Relaxed surfaces of GaGe3Hf4Te4 (P-42m)

Miller indices refer to the conventional cell with roughly a = 5.3 Å, c = 10.2 Å. A slab's termination, or an adsorbate's site, needn't be the most stable one. Unless it was free, the lattice is the bulk crystal's, which may come from another functional.

A (001) slab (2 Ga, 6 Ge, 8 Hf and 8 Te atoms), relaxed in r2SCAN:
24
Lattice="5.2637 0 0 0 5.2637 0 0 0 32.1914" pbc="T T F"
Te 1.315 1.315 7.484
Te 3.949 3.949 7.484
Hf 3.948 1.315 8.818
Hf 1.315 3.948 8.818
Ga 0 0 10.977
Ge 2.632 0 10.976
Ge 0 2.632 10.976
Ge 2.632 2.632 10.976
Hf 1.315 1.315 13.137
Hf 3.948 3.948 13.137
Te 3.948 1.316 14.458
Te 1.316 3.948 14.458
Te 1.316 1.316 17.734
Te 3.948 3.948 17.734
Hf 3.948 1.315 19.054
Hf 1.315 3.948 19.054
Ga 0 0 21.214
Ge 2.632 0 21.215
Ge 0 2.632 21.215
Ge 2.632 2.632 21.215
Hf 1.315 1.315 23.374
Hf 3.948 3.948 23.374
Te 3.949 1.315 24.707
Te 1.315 3.949 24.707
